Relaxed structures from a DFT study of a Si vacancy near the interface of SiO2 on 4H-SiC(11-20)

They can include metastable forms and reference structures, such as a clean host or a free molecule. Learned potentials proposed many of the starting structures, and made any amorphous part.

A periodic cell (C160H8O114Si211, charge -3, net moment 1 μB), relaxed in HSE06:
493
Lattice="10.6618 10.0772 0 -10.6618 10.0772 0 0.455 0.5969 26.1351" pbc="T T T"
C -2.558 12.193 0.545
C 8.104 12.189 0.539
C -4.243 9.517 0.623
C 6.408 9.523 0.611
Si -7.862 10.225 0.641
Si 2.801 10.225 0.641
C -7.836 12.149 0.596
C 2.823 12.152 0.596
Si 4.572 5.187 0.743
C -6.105 7.074 0.665
C 4.544 7.074 0.658
Si -4.314 7.618 0.678
Si 6.343 7.62 0.655
Si -2.544 10.289 0.737
Si 8.113 10.277 0.737
Si 4.574 15.262 0.744
Si 1.023 2.632 0.79
C 0.935 4.527 0.793
C -4.323 4.595 0.838
Si -0.738 5.348 0.811
C -0.614 7.22 0.75
C -9.582 9.51 0.763
C 1.077 9.513 0.761
Si 1.021 12.715 0.791
Si -4.333 12.807 0.793
Si 6.33 12.8 0.788
C 0.93 14.608 0.797
C -4.328 14.672 0.841
Si -0.749 15.431 0.82
C -0.608 17.297 0.751
Si 1.173 7.669 0.907
Si 1.175 17.742 0.91
Si 0.123 0.162 2.242
Si -1.643 2.721 2.162
C 3.682 4.546 2.25
C -3.388 7.106 2.229
C 7.261 7.115 2.178
Si -1.614 7.77 2.249
C -6.985 9.61 2.203
C 3.673 9.613 2.2
C -1.646 9.655 2.239
C 9.015 9.655 2.238
Si -5.213 10.22 2.174
Si 0.128 10.247 2.24
Si 5.455 10.215 2.182
Si -6.962 12.742 2.201
Si 3.699 12.739 2.201
Si -1.645 12.813 2.165
C 0.12 2.049 2.272
C -1.632 4.617 2.282
Si -3.408 5.222 2.33
Si 1.915 5.157 2.306
Si -6.937 7.707 2.262
Si 3.726 7.707 2.263
C -5.201 12.102 2.266
C 0.115 12.131 2.272
C 5.46 12.11 2.259
C 3.685 14.625 2.252
C -1.641 14.699 2.292
Si 1.91 15.236 2.311
Si -3.42 15.32 2.346
Si -1.624 17.839 2.259
C 1.983 7.027 2.377
C 1.999 17.105 2.378
C -4.303 9.608 3.731
C 6.355 9.612 3.723
C -7.866 12.127 3.743
C 2.788 12.134 3.741
C -2.53 12.157 3.73
C 8.132 12.162 3.728
Si 1.015 2.673 3.808
C -4.308 4.574 3.819
C 1.019 4.556 3.828
Si -0.746 5.209 3.82
Si 4.587 5.196 3.799
C -6.044 7.095 3.781
C -0.745 7.111 3.786
C 4.617 7.091 3.766
Si -4.279 7.725 3.778
Si 1.039 7.716 3.831
Si 6.408 7.712 3.804
C -9.629 9.607 3.771
C 1.029 9.605 3.767
Si -7.864 10.238 3.759
Si 2.808 10.241 3.762
Si -2.534 10.27 3.772
Si 8.117 10.257 3.781
Si -4.314 12.76 3.796
Si 1.012 12.757 3.808
Si 6.345 12.755 3.792
C -4.324 14.626 3.821
C 1.014 14.636 3.829
Si -0.763 15.305 3.836
Si 4.581 15.271 3.797
C -0.713 17.197 3.782
Si 1.04 17.793 3.831
C 7.335 7.022 5.146
Si 0.113 0.154 5.317
C 0.133 2.052 5.329
Si -1.643 2.686 5.306
C -1.638 4.58 5.334
C 3.69 4.553 5.319
Si -3.417 5.194 5.349
Si 1.928 5.202 5.348
C -3.402 7.096 5.315
C 1.923 7.096 5.342
Si -6.963 7.716 5.316
Si -1.633 7.727 5.324
Si 3.728 7.732 5.301
C -6.971 9.605 5.296
C -1.645 9.617 5.303
C 3.69 9.615 5.289
C 9.01 9.617 5.302
Si -5.198 10.239 5.292
Si 0.14 10.239 5.316
Si 5.49 10.228 5.324
C -5.197 12.122 5.321
C 0.131 12.124 5.331
C 5.447 12.153 5.29
Si -6.972 12.753 5.297
Si -1.642 12.772 5.305
Si 3.691 12.759 5.292
C -1.639 14.635 5.345
C 3.684 14.653 5.322
Si -3.418 15.335 5.338
Si 1.911 15.28 5.349
Si -1.693 17.785 5.324
C 1.928 17.174 5.354
C 4.393 7.019 6.844
C -6.069 7.093 6.844
Si -4.299 7.719 6.845
C -4.307 9.605 6.833
C 6.335 9.775 6.829
Si -7.871 10.237 6.837
Si -2.533 10.246 6.842
Si 2.815 10.236 6.837
Si 8.072 10.215 6.84
C -7.865 12.129 6.835
C -2.535 12.129 6.84
C 2.8 12.136 6.834
C 8.152 12.149 6.838
Si 1.02 2.679 6.865
C -4.307 4.555 6.87
C 1.029 4.57 6.876
Si -0.744 5.204 6.865
Si 4.603 5.192 6.858
C -0.739 7.101 6.856
Si 1.045 7.72 6.872
C -9.643 9.609 6.851
C 1.027 9.609 6.852
Si 6.349 12.703 6.856
Si -4.308 12.774 6.857
Si 1.025 12.76 6.865
C -4.298 14.641 6.871
C 1.025 14.646 6.875
Si -0.762 15.284 6.865
Si 4.586 15.27 6.857
C -0.747 17.173 6.854
Si 1.009 17.795 6.871
Si 5.489 10.224 8.334
C 0.131 2.059 8.407
Si -1.647 2.683 8.373
C -1.635 4.578 8.396
C 3.693 4.554 8.396
Si -3.414 5.195 8.391
Si 1.93 5.206 8.403
C -3.405 7.095 8.38
C 1.918 7.101 8.414
Si -6.968 7.717 8.371
Si -1.632 7.723 8.385
Si 3.719 7.731 8.386
C -6.975 9.605 8.375
C -1.644 9.61 8.38
C 3.687 9.614 8.381
C 9.011 9.61 8.376
Si -5.201 10.241 8.372
Si 0.136 10.242 8.387
Si 10.771 10.235 8.384
C -5.201 12.126 8.393
C 0.13 12.131 8.406
C 5.444 12.152 8.42
Si -6.976 12.755 8.374
Si -1.645 12.768 8.378
Si 3.689 12.76 8.378
C -1.634 14.631 8.388
C 3.687 14.652 8.391
Si -3.411 15.33 8.402
Si 1.914 15.283 8.401
C 1.925 17.178 8.399
Si -1.694 17.78 8.378
C 7.329 7.023 8.534
Si 1.015 2.683 9.942
C -4.297 4.578 9.938
C 1.032 4.572 9.944
Si -0.741 5.205 9.917
Si 4.595 5.2 9.917
C -6.065 7.093 9.898
C -0.738 7.101 9.924
C 4.596 7.089 9.911
Si -4.292 7.721 9.907
Si 1.035 7.727 9.931
Si 6.396 7.706 9.873
C -9.645 9.62 9.928
C -4.313 9.61 9.914
C 1.015 9.618 9.934
C 6.345 9.613 9.917
Si -7.874 10.237 9.909
Si -2.538 10.246 9.909
Si 2.799 10.239 9.905
Si 8.113 10.233 9.895
C -7.873 12.127 9.904
C -2.543 12.134 9.921
C 2.782 12.133 9.905
C 8.118 12.14 9.919
Si -4.32 12.765 9.931
Si 1.013 12.767 9.943
Si 6.338 12.76 9.93
C -4.31 14.63 9.938
C 1.027 14.652 9.942
Si -0.756 15.299 9.902
Si 4.588 15.275 9.918
C -0.708 17.186 9.924
Si 1.035 17.803 9.929
Si -1.663 2.684 11.446
C -3.377 7.103 11.441
Si -6.953 7.709 11.421
Si 3.714 7.708 11.419
C -6.981 9.598 11.45
C -1.654 9.62 11.449
C 9.006 9.62 11.446
Si -5.22 10.248 11.444
Si 5.45 10.242 11.433
Si -6.992 12.755 11.425
Si -1.663 12.775 11.448
Si 3.67 12.752 11.424
C -1.632 14.658 11.447
Si -3.411 15.3 11.443
Si -1.618 17.805 11.437
C 0.109 2.077 11.508
C -1.626 4.576 11.453
C 3.695 4.558 11.461
Si -3.401 5.205 11.456
Si 1.934 5.207 11.47
C 1.932 7.101 11.464
C 7.273 7.112 11.48
Si -1.609 7.734 11.451
C 3.679 9.601 11.453
Si 0.121 10.259 11.463
C -5.219 12.134 11.48
C 5.442 12.141 11.483
C 0.106 12.157 11.509
C 3.697 14.636 11.457
Si 1.93 15.286 11.464
C 1.944 17.179 11.462
Si 0.114 20.329 11.459
C -6.004 7.033 12.894
C 4.65 7.034 12.905
Si -4.274 7.739 12.942
C -7.931 12.108 12.906
C 2.731 12.111 12.908
Si -0.717 15.312 12.949
Si 1.014 2.72 13.049
C -4.282 4.569 13.015
C 1.08 4.62 13.047
Si -0.711 5.229 12.957
Si 4.6 5.159 12.993
C -0.705 7.112 12.998
Si 1.077 7.744 13.001
Si 6.386 7.741 12.957
C -4.355 9.627 12.979
C 0.999 9.62 13.004
C 6.301 9.632 12.989
Si -7.898 10.229 12.974
Si -2.578 10.229 12.972
Si 2.769 10.23 12.975
Si 8.082 10.221 12.967
C -2.581 12.124 12.988
C 8.082 12.122 12.988
Si -4.335 12.767 13.024
Si 1.014 12.802 13.05
Si 6.327 12.759 13.025
C -4.284 14.647 13.017
C 1.079 14.699 13.042
Si 4.6 15.233 12.99
C -0.705 17.191 12.998
Si 1.073 17.819 12.996
C 0.999 19.695 13.001
Si -1.687 2.729 14.425
Si -6.8 7.683 14.383
Si 3.86 7.685 14.39
Si -7.095 12.671 14.42
Si 3.567 12.673 14.421
Si -1.688 12.813 14.426
C -1.626 4.611 14.469
Si -3.378 5.302 14.484
C -3.398 7.163 14.495
C 2.075 7.21 14.53
C 7.259 7.166 14.518
Si -1.639 7.703 14.511
C -6.946 9.524 14.474
C 3.713 9.528 14.48
C -1.675 9.559 14.455
C 8.986 9.558 14.456
Si 0.033 10.22 14.495
Si 10.694 10.216 14.492
C -1.628 14.692 14.467
Si -3.382 15.383 14.486
C 2.08 17.286 14.524
Si -1.642 17.779 14.511
C 0.057 2.038 14.583
C 3.722 4.496 14.582
Si 1.992 5.328 14.584
Si -5.218 10.224 14.558
Si 5.445 10.225 14.563
C -5.308 12.119 14.554
C 0.056 12.118 14.583
C 5.354 12.123 14.56
C 3.724 14.578 14.578
Si 1.99 15.406 14.579
H -2.169 9.936 15.357
H 8.492 9.935 15.357
H -7.781 12.162 15.624
H 2.88 12.172 15.628
O -5.902 7.275 15.727
O 4.752 7.279 15.739
O 0.961 5.066 15.818
O -0.964 6.926 15.842
O -7.604 9.484 15.783
O -4.464 9.474 15.819
O 3.049 9.491 15.787
O 6.192 9.478 15.831
O 0.963 15.143 15.814
O -0.959 17.005 15.844
O 0.562 19.548 15.85
O -4.233 5.016 15.851
Si -0.645 5.319 15.893
Si 1.781 8.418 15.942
O 0.554 9.47 15.853
O -5.187 12.767 15.853
O 5.476 12.775 15.857
O -4.233 15.085 15.855
Si -0.644 15.399 15.89
Si 1.784 18.492 15.938
O 0.334 2.437 15.974
Si -4.367 7.83 15.953
Si 6.289 7.833 15.966
O -2.206 12.426 15.956
O 8.455 12.425 15.956
O 0.334 12.515 15.974
Si -5.673 14.354 15.969
Si 4.988 14.36 15.969
Si -0.974 2.82 16.92
Si -0.974 12.9 16.921
O -1.055 4.436 17.204
O -1.052 14.516 17.202
O 1.661 7.637 17.345
O 1.667 17.714 17.343
O 4.361 4.588 17.416
O -3.731 7.514 17.422
O 6.919 7.513 17.437
O 4.363 14.677 17.415
O -0.977 2.095 18.331
O -0.977 12.176 18.332
Si 1.719 7.812 18.939
Si -3.508 8.134 18.91
Si 7.149 8.136 18.919
Si 1.718 17.889 18.938
O -2.069 8.887 18.987
O 8.591 8.885 18.993
Si -6.115 14.361 18.977
Si 4.547 14.363 18.975
O -7.372 8.058 19.235
O 3.291 8.061 19.232
O -4.816 9.06 19.158
O 5.846 9.07 19.169
O 0.613 8.927 19.349
O -6.667 12.903 19.308
O 3.999 12.901 19.296
O 0.611 19.003 19.346
O -4.556 14.408 19.368
O 6.107 14.412 19.367
O -6.947 10.45 19.621
O 3.707 10.451 19.629
O 1.39 6.489 19.823
O 1.391 16.567 19.823
Si -1.341 2.14 19.897
O 3.732 5.338 19.862
Si -6.265 9.038 19.865
Si 4.394 9.04 19.869
Si -1.341 12.219 19.898
O 3.73 15.41 19.867
Si -0.837 9.229 20.004
Si -0.838 19.304 20.007
O -3.471 7.085 20.13
O 7.183 7.085 20.137
O -2.889 12.561 20.144
O 7.773 12.564 20.142
O 1.72 1.998 20.276
Si -7.353 11.831 20.266
Si 3.308 11.839 20.263
O 1.719 12.089 20.274
O -0.978 10.764 20.444
O 9.683 10.763 20.444
O -0.482 3.222 20.726
O -0.485 13.302 20.729
Si -3.792 13.788 20.653
Si 6.872 13.792 20.651
Si 2.463 5.721 20.774
Si 2.462 15.802 20.777
Si 0.995 2.997 21.319
O -2.93 4.889 21.328
Si 0.993 13.081 21.322
O -2.936 14.963 21.333
O 1.751 4.419 21.384
O -0.928 8.445 21.402
O -6.08 8.672 21.425
O 4.575 8.668 21.427
O 1.745 14.505 21.393
O -0.924 18.523 21.405
Si -3.489 6.375 21.582
Si -3.492 16.45 21.587
O -6.921 11.853 21.816
O 3.739 11.871 21.812
O -4.851 13.322 21.753
O 5.814 13.333 21.754
O 3.018 6.623 22.001
O 3.021 16.707 22.001
O -5.006 6.392 22.154
O 5.653 6.389 22.161
Si -6.26 7.389 22.393
Si 4.398 7.385 22.395
O -2.55 7.034 22.712
Si -5.647 12.294 22.69
Si 5.015 12.302 22.687
O -2.545 17.107 22.709
O 1.016 2.332 22.798
Si -1.668 8.379 22.832
O 1.014 12.413 22.799
Si -1.668 18.454 22.834
O -4.735 11.024 23.015
O 5.927 11.03 23.001
O -2.664 9.601 23.144
O 7.995 9.599 23.14
O -6.271 7.895 23.916
O 4.376 7.895 23.914
O 8.1 12.116 23.948
O -0.53 8.292 23.979
Si -3.448 10.756 23.96
Si 7.211 10.759 23.952
O -2.562 12.113 23.962
O -6.129 12.994 24.044
O 4.534 13 24.043
O -0.529 18.369 23.98
O -0.614 3.778 24.074
O -0.616 13.859 24.076
Si 0.865 3.147 24.189
Si 0.863 13.228 24.191
O 2.233 4.025 24.358
O 2.232 14.106 24.359
O -3.056 4.564 24.461
O -3.061 14.638 24.462
Si -2.005 3.308 24.789
Si -2.007 13.391 24.794
Si 3.643 3.666 25.152
Si 3.642 13.744 25.152
O 7.419 7.4 25.438
Si -6.702 8.346 25.402
Si 3.951 8.345 25.401
Si -0.363 8.98 25.431
O -4.172 10.473 25.404
O 6.484 10.496 25.394
Si -0.363 19.053 25.436
Si -2.888 5.786 25.543
O -3.207 7.406 25.482
O -6.788 9.983 25.497
O 3.864 9.983 25.493
O -1.522 10.109 25.542
O 9.14 10.107 25.538
Si -2.901 15.868 25.542
O 0.771 2.454 25.647
O 4.322 5.09 25.55
O 0.956 9.96 25.554
O 0.769 12.535 25.648
O 4.325 15.169 25.553
O 0.959 20.033 25.556
O -1.279 5.641 25.707
O 2.458 7.747 25.71
H 6.023 12.984 25.742
O -1.291 15.723 25.713
O 2.473 17.822 25.716
H -4.641 12.967 25.755
H 1.917 5.525 26.061
H 1.908 15.607 26.063

A periodic cell (C160H8O114Si211, charge -4), relaxed in HSE06:
493
Lattice="10.6618 10.0772 0 -10.6618 10.0772 0 0.455 0.5969 26.1351" pbc="T T T"
C -2.559 12.195 0.545
C 8.104 12.187 0.54
C -4.244 9.517 0.622
C 6.407 9.521 0.615
Si -7.862 10.225 0.643
Si 2.802 10.222 0.647
C -7.837 12.148 0.597
C 2.822 12.151 0.597
Si 4.571 5.188 0.748
C -6.106 7.072 0.663
C 4.542 7.074 0.66
C -0.617 7.22 0.747
Si -4.316 7.618 0.678
Si 6.341 7.619 0.66
Si -2.545 10.29 0.737
Si 8.112 10.275 0.742
Si 4.573 15.26 0.747
Si 1.023 2.632 0.794
C 0.934 4.527 0.793
C -4.324 4.593 0.839
Si -0.738 5.347 0.812
C -9.582 9.509 0.765
C 1.075 9.513 0.761
Si 1.02 12.715 0.796
Si -4.334 12.809 0.798
Si 6.329 12.797 0.791
C 0.929 14.608 0.799
C -4.328 14.673 0.845
Si -0.751 15.431 0.825
C -0.609 17.296 0.753
Si 1.173 7.668 0.908
Si 1.175 17.741 0.912
Si 0.124 0.161 2.246
Si -1.643 2.72 2.166
C 3.681 4.545 2.249
C -3.393 7.105 2.226
C 7.26 7.116 2.179
Si -1.62 7.769 2.247
C -6.984 9.608 2.202
C 3.672 9.611 2.203
C -1.648 9.656 2.236
C 9.016 9.654 2.239
Si -5.213 10.221 2.176
Si 0.128 10.248 2.243
Si 5.454 10.211 2.189
Si -6.962 12.744 2.206
Si 3.699 12.736 2.206
Si -1.646 12.815 2.17
C 0.12 2.048 2.273
C -1.633 4.615 2.282
Si -3.408 5.221 2.332
Si 1.915 5.158 2.31
Si -6.935 7.707 2.263
Si 3.726 7.703 2.277
C -5.2 12.102 2.268
C 0.114 12.131 2.273
C 5.46 12.107 2.26
C 3.685 14.623 2.253
C -1.642 14.7 2.295
Si 1.91 15.235 2.314
Si -1.626 17.837 2.265
C 1.979 7.027 2.374
Si -3.421 15.323 2.356
C 2.003 17.104 2.377
C -4.302 9.607 3.73
C 6.356 9.609 3.725
C -7.866 12.125 3.743
C 2.787 12.13 3.742
C -2.53 12.157 3.731
C 8.132 12.161 3.729
Si 1.018 2.676 3.81
C -4.308 4.572 3.819
C 1.019 4.556 3.829
Si -0.745 5.211 3.82
Si 4.585 5.197 3.808
C -6.043 7.093 3.78
C -0.758 7.112 3.777
C 4.611 7.088 3.775
Si -4.279 7.725 3.778
Si 1.027 7.715 3.83
Si 6.4 7.707 3.818
C -9.625 9.606 3.771
C 1.025 9.606 3.764
Si -7.862 10.239 3.76
Si 2.809 10.231 3.773
Si -2.533 10.271 3.773
Si 8.117 10.255 3.786
Si -4.314 12.763 3.801
Si 1.013 12.755 3.811
Si 6.345 12.752 3.796
C -4.324 14.625 3.824
C 1.014 14.635 3.83
Si -0.764 15.306 3.842
Si 4.582 15.269 3.799
C -0.702 17.198 3.779
Si 1.046 17.792 3.83
C 7.36 7.016 5.131
Si 0.117 0.156 5.317
C 0.138 2.053 5.329
Si -1.638 2.688 5.308
C 3.691 4.548 5.315
C -1.636 4.581 5.333
C -3.404 7.094 5.314
C 1.896 7.102 5.324
Si -6.961 7.715 5.317
Si -1.634 7.725 5.323
C -6.969 9.603 5.296
C -1.646 9.615 5.303
C 3.688 9.604 5.293
C 9.018 9.618 5.301
Si -5.197 10.241 5.293
Si 0.141 10.236 5.318
Si 5.486 10.216 5.33
C -5.196 12.121 5.322
C 0.131 12.122 5.332
C 5.446 12.149 5.288
Si -6.969 12.762 5.298
Si -1.641 12.772 5.308
Si 3.692 12.755 5.293
C -1.637 14.633 5.347
C 3.685 14.65 5.322
Si -1.685 17.784 5.323
Si -3.416 5.191 5.351
Si 1.937 5.215 5.351
Si 3.728 7.697 5.357
Si -3.421 15.336 5.351
Si 1.913 15.278 5.35
C 1.932 17.172 5.353
C 4.395 7.016 6.844
C -6.068 7.09 6.844
Si -4.299 7.718 6.845
C -4.307 9.603 6.833
C 6.352 9.801 6.828
Si -7.868 10.239 6.838
Si -2.532 10.246 6.842
Si 2.819 10.227 6.837
Si 8.081 10.219 6.84
C -7.862 12.129 6.835
C -2.536 12.127 6.84
C 2.8 12.133 6.834
C 8.163 12.154 6.838
Si 1.026 2.685 6.866
C -4.305 4.548 6.87
C 1.032 4.573 6.876
Si -0.739 5.206 6.865
Si 4.586 5.254 6.858
C -0.744 7.102 6.856
Si 1.048 7.714 6.872
C -9.638 9.609 6.851
C 1.026 9.607 6.852
Si 6.352 12.687 6.856
Si -4.309 12.786 6.858
Si 1.027 12.757 6.866
C -4.308 14.641 6.871
C 1.028 14.644 6.876
Si -0.761 15.283 6.866
Si 4.589 15.266 6.857
C -0.739 17.172 6.854
Si 1.013 17.795 6.871
Si 3.725 7.696 8.33
Si 5.485 10.212 8.329
C 0.135 2.06 8.407
Si -1.642 2.685 8.372
C 3.694 4.549 8.401
C -1.633 4.579 8.397
Si -3.412 5.192 8.389
Si 1.94 5.219 8.4
C -3.408 7.093 8.38
C 1.896 7.107 8.43
Si -6.965 7.716 8.371
Si -1.633 7.721 8.385
C -6.973 9.604 8.375
C -1.645 9.609 8.38
C 3.686 9.604 8.377
C 9.019 9.611 8.377
Si -5.2 10.243 8.371
Si 0.138 10.239 8.385
Si 10.775 10.237 8.384
C -5.2 12.125 8.393
C 0.13 12.129 8.405
C 5.443 12.148 8.422
Si -6.973 12.764 8.374
Si -1.644 12.768 8.376
Si 3.69 12.755 8.376
C -1.632 14.629 8.386
C 3.688 14.65 8.391
Si -3.413 15.332 8.391
Si 1.916 15.282 8.4
C 1.929 17.177 8.399
Si -1.685 17.779 8.38
C 7.356 7.018 8.548
Si 1.018 2.687 9.94
C -4.296 4.576 9.938
C 1.032 4.573 9.944
Si -0.739 5.207 9.917
Si 4.594 5.202 9.908
C -6.064 7.091 9.899
C -0.749 7.101 9.931
C 4.592 7.087 9.903
Si -4.292 7.72 9.906
Si 1.026 7.726 9.931
Si 6.391 7.701 9.858
C -9.641 9.619 9.929
C -4.313 9.608 9.915
C 1.012 9.619 9.936
C 6.347 9.61 9.915
Si -7.872 10.238 9.907
Si -2.537 10.246 9.908
Si 2.802 10.229 9.894
Si 8.113 10.23 9.89
C -7.872 12.124 9.904
C -2.542 12.134 9.92
C 2.782 12.129 9.904
C 8.119 12.139 9.917
Si -4.32 12.768 9.926
Si 1.015 12.764 9.94
Si 6.338 12.757 9.926
C -4.309 14.629 9.936
C 1.028 14.65 9.942
Si -0.756 15.3 9.898
Si 4.589 15.273 9.916
C -0.696 17.186 9.928
Si 1.041 17.803 9.93
Si -1.663 2.683 11.443
C -3.381 7.102 11.444
Si -6.95 7.708 11.42
Si 3.715 7.704 11.404
C -6.979 9.596 11.45
C 3.679 9.598 11.45
C 9.007 9.62 11.444
Si -5.219 10.249 11.442
Si 5.45 10.237 11.426
Si 3.67 12.748 11.419
Si -6.992 12.757 11.421
Si -1.663 12.776 11.444
C -1.631 14.658 11.445
Si -3.412 15.302 11.435
Si -1.619 17.803 11.431
C 0.109 2.076 11.508
C -1.626 4.574 11.454
C 3.695 4.557 11.462
Si -3.401 5.204 11.454
Si 1.935 5.208 11.466
C 1.929 7.101 11.465
C 7.273 7.112 11.479
Si -1.614 7.734 11.451
C -1.655 9.62 11.45
Si 0.122 10.259 11.46
C -5.219 12.133 11.479
C 5.443 12.138 11.482
C 0.106 12.158 11.509
C 3.698 14.634 11.457
Si 1.931 15.284 11.461
C 1.948 17.177 11.464
Si 0.115 20.328 11.455
C -6.004 7.032 12.896
C 4.649 7.034 12.902
Si -4.276 7.738 12.941
C -7.93 12.107 12.906
C 2.73 12.109 12.907
Si -0.717 15.312 12.945
Si 1.014 2.72 13.046
C -4.282 4.567 13.015
C 1.08 4.619 13.047
Si -0.71 5.228 12.954
Si 4.6 5.16 12.987
C -0.706 7.111 12.999
Si 1.077 7.743 12.997
Si 6.385 7.739 12.951
C -4.355 9.626 12.98
C 0.999 9.62 13.004
C 6.301 9.631 12.986
Si -7.897 10.229 12.972
Si -2.578 10.229 12.97
Si 2.77 10.227 12.969
Si 8.082 10.219 12.962
C -2.581 12.125 12.987
C 8.081 12.12 12.986
Si -4.335 12.768 13.02
Si 1.014 12.8 13.046
Si 6.327 12.756 13.022
C -4.284 14.647 13.015
C 1.079 14.698 13.041
Si 4.6 15.232 12.988
C -0.705 17.19 12.997
Si 1.072 17.818 12.993
C 1 19.694 13
Si -1.688 2.728 14.422
Si -6.801 7.682 14.381
Si 3.86 7.684 14.384
Si -7.095 12.672 14.417
Si 3.567 12.671 14.417
Si -1.688 12.813 14.422
C -1.627 4.61 14.469
Si -3.378 5.301 14.482
C -3.398 7.162 14.496
C 2.075 7.21 14.53
C 7.258 7.166 14.516
Si -1.639 7.703 14.51
C -6.946 9.523 14.472
C 3.713 9.527 14.476
C -1.675 9.559 14.455
C 8.986 9.557 14.452
Si 0.034 10.219 14.492
Si 10.693 10.215 14.488
C -1.628 14.692 14.465
Si -3.384 15.384 14.481
C 2.079 17.286 14.524
Si -1.643 17.779 14.507
C 0.056 2.037 14.581
C 3.722 4.497 14.581
Si 1.992 5.327 14.581
Si -5.218 10.225 14.555
Si 5.445 10.223 14.558
C -5.308 12.12 14.552
C 0.055 12.118 14.582
C 5.354 12.121 14.557
C 3.723 14.576 14.577
Si 1.989 15.405 14.576
H -2.168 9.937 15.357
H 8.491 9.934 15.353
H -7.778 12.163 15.624
H 2.882 12.172 15.627
O -5.903 7.276 15.729
O 4.751 7.28 15.738
O 0.962 5.067 15.818
O -0.966 6.925 15.844
O -7.605 9.484 15.782
O -4.465 9.475 15.82
O 3.048 9.493 15.784
O 6.191 9.478 15.83
O 0.962 15.143 15.813
O -0.96 17.006 15.843
O 0.56 19.549 15.849
O -4.234 5.017 15.851
Si -0.645 5.319 15.89
Si 1.782 8.419 15.937
O 0.553 9.47 15.853
O -5.185 12.768 15.852
O 5.478 12.774 15.855
O -4.232 15.086 15.854
Si -0.645 15.4 15.885
Si 1.783 18.493 15.934
O 0.335 2.436 15.973
Si -4.368 7.831 15.95
Si 6.289 7.833 15.961
O -2.206 12.428 15.955
O 8.455 12.424 15.955
O 0.335 12.514 15.974
Si -5.673 14.355 15.964
Si 4.988 14.358 15.964
Si -0.974 2.821 16.917
Si -0.974 12.903 16.917
O -1.053 4.436 17.203
O -1.051 14.518 17.201
O 1.663 7.64 17.343
O 1.666 17.717 17.342
O 4.363 4.587 17.414
O -3.734 7.516 17.423
O 6.917 7.516 17.436
O 4.364 14.674 17.413
O -0.977 2.097 18.33
O -0.979 12.179 18.331
Si 1.719 7.814 18.937
Si -3.51 8.136 18.908
Si 7.148 8.137 18.917
Si 1.717 17.891 18.936
O -2.07 8.89 18.987
O 8.59 8.887 18.995
Si -6.113 14.361 18.974
Si 4.548 14.363 18.973
O -7.373 8.06 19.236
O 3.29 8.063 19.234
O -4.817 9.064 19.16
O 5.846 9.072 19.172
O 0.612 8.928 19.349
O -6.664 12.903 19.309
O 3.998 12.903 19.3
O 0.61 19.004 19.348
O -4.555 14.409 19.368
O 6.107 14.412 19.367
O -6.95 10.451 19.62
O 3.708 10.453 19.629
O 1.391 6.491 19.821
O 1.39 16.568 19.82
Si -1.34 2.143 19.895
O 3.732 5.338 19.859
Si -6.267 9.04 19.865
Si 4.394 9.042 19.871
Si -1.341 12.222 19.896
O 3.731 15.413 19.863
Si -0.838 9.231 20.003
Si -0.839 19.306 20.008
O -3.473 7.087 20.128
O 7.184 7.085 20.134
O -2.888 12.564 20.146
O 7.774 12.567 20.142
O 1.721 2.002 20.277
Si -7.352 11.834 20.267
Si 3.309 11.839 20.266
O 1.72 12.088 20.277
O -0.978 10.767 20.442
O 9.683 10.766 20.444
O -0.481 3.224 20.725
O -0.483 13.303 20.727
Si -3.793 13.79 20.654
Si 6.871 13.794 20.652
Si 2.464 5.724 20.772
Si 2.463 15.804 20.774
Si 0.995 3 21.321
O -2.932 4.892 21.328
Si 0.993 13.082 21.323
O -2.937 14.965 21.334
O 1.751 4.422 21.382
O -0.929 8.447 21.401
O -6.082 8.674 21.425
O 4.574 8.672 21.429
O 1.747 14.505 21.389
O -0.923 18.526 21.407
Si -3.491 6.379 21.581
Si -3.493 16.453 21.587
O -6.918 11.852 21.816
O 3.742 11.87 21.814
O -4.853 13.324 21.752
O 5.813 13.333 21.753
O 3.019 6.626 21.998
O 3.02 16.709 21.997
O -5.008 6.394 22.152
O 5.652 6.394 22.159
Si -6.261 7.391 22.395
Si 4.397 7.389 22.398
O -2.551 7.038 22.709
Si -5.647 12.296 22.694
Si 5.017 12.303 22.691
O -2.544 17.111 22.706
O 1.017 2.335 22.798
Si -1.668 8.383 22.832
O 1.014 12.416 22.8
Si -1.668 18.458 22.837
O -4.732 11.027 23.014
O 5.93 11.032 23.003
O -2.663 9.606 23.138
O 7.994 9.602 23.138
O -6.275 7.896 23.916
O 4.375 7.897 23.916
O 8.102 12.118 23.947
O -0.53 8.297 23.977
Si -3.445 10.76 23.963
Si 7.214 10.761 23.957
O -2.562 12.118 23.961
O -6.131 12.995 24.044
O 4.533 13.003 24.043
O -0.53 18.372 23.982
O -0.613 3.778 24.073
O -0.617 13.86 24.075
Si 0.866 3.148 24.193
Si 0.863 13.231 24.195
O 2.235 4.025 24.355
O 2.233 14.106 24.358
O -3.055 4.564 24.46
O -3.06 14.642 24.464
Si -2.004 3.308 24.794
Si -2.008 13.395 24.799
Si 3.643 3.667 25.157
Si 3.641 13.743 25.157
O 7.418 7.4 25.438
Si -6.705 8.346 25.405
Si 3.95 8.345 25.407
Si -0.364 8.982 25.433
O -4.173 10.473 25.402
O 6.485 10.497 25.396
Si -0.365 19.052 25.441
O 4.325 5.09 25.55
Si -2.889 5.785 25.546
O -3.208 7.404 25.48
O -6.789 9.983 25.497
O 3.864 9.983 25.495
O -1.525 10.112 25.538
O 9.137 10.106 25.538
Si -2.902 15.869 25.549
O 0.773 2.454 25.647
O 0.953 9.964 25.554
O 0.768 12.537 25.649
O 4.324 15.169 25.553
O 0.956 20.034 25.558
O -1.28 5.639 25.706
O 2.454 7.75 25.706
H 6.023 12.984 25.743
O -1.291 15.722 25.716
O 2.47 17.823 25.714
H -4.64 12.97 25.757
H 1.917 5.526 26.062
H 1.907 15.608 26.065
